Cubic Rb3CsCl3I from first principles

This crystal was derived from Rb3KCl3I (Pm-3m; itself a randomly generated crystal) by replacing K by Cs.

VASP relaxed the cell in PBE, with PBE PAW potentials (Cl, Rb_sv, I, Cs_sv), a 450 eV cutoff, Gaussian smearing of 0.02 eV. That geometry also served for the hybrid HSE06@PBE (GPAW). A copy was also relaxed with the machine-learned potential MACE-MPA-0.

Computing times, on virtual CPUs of a shared server
Method | k-points | One run
PBE (VASP) | 4×4×4 | not given
rSCAN (GPAW) | 4×4×4 | 6.4 min on 4 CPUs
HSE06@PBE (GPAW) | 2×2×2 | 45 s on 2 CPUs
MACE-MPA-0 | n/a | under 1 s on 1 CPU
One run is the wall time to compute the 8-atom cell from scratch, at fixed geometry with those k-points, plus any analysis of its bands, orbitals and charges, which differs between methods.

Spin-orbit coupling is left out of the properties listed below, though the crystal holds I. The formation energy's elemental references include the I2 molecule.

The crystal is cubic (Pm-3m). Its primitive cell in POSCAR format:
Rb3CsCl3I
1.0
7.0402 0 0
0 7.0402 0
0 0 7.0402
Cl Cs Rb I
3 1 3 1
Direct
0.5 0.5 0
0.5 0 0.5
0 0.5 0.5
0.5 0.5 0.5
0 0.5 0
0 0 0.5
0.5 0 0
0 0 0

Cs has 6 Cl at 3.52 Å; Rb has 4 Cl at 3.52 and 2 I at 3.52 Å.

Property | Method and value
Band gap (eV) | PBE gives 4.38, HSE06@PBE gives 5.38
Formation energy (eV/atom) | PBE gives −1.859, MACE-MPA-0 gives −1.920
Volume per atom (Å³) | PBE gives 43.62, MACE-MPA-0 gives 42.65
Mean static permittivity | PBE gives 9.5
Bulk modulus (GPa) | PBE gives 12, MACE-MPA-0 gives 14
Harmonic-mean electron mass (m_e) | PBE gives 0.414

In PBE the gap is direct; the valence edge is mainly I p and Cl p. RevPBE in the program Quantum ESPRESSO disagrees on the volume per atom, giving 47.24 Å³.

At 0 K, PBE finds no imaginary vibration at the zone centre.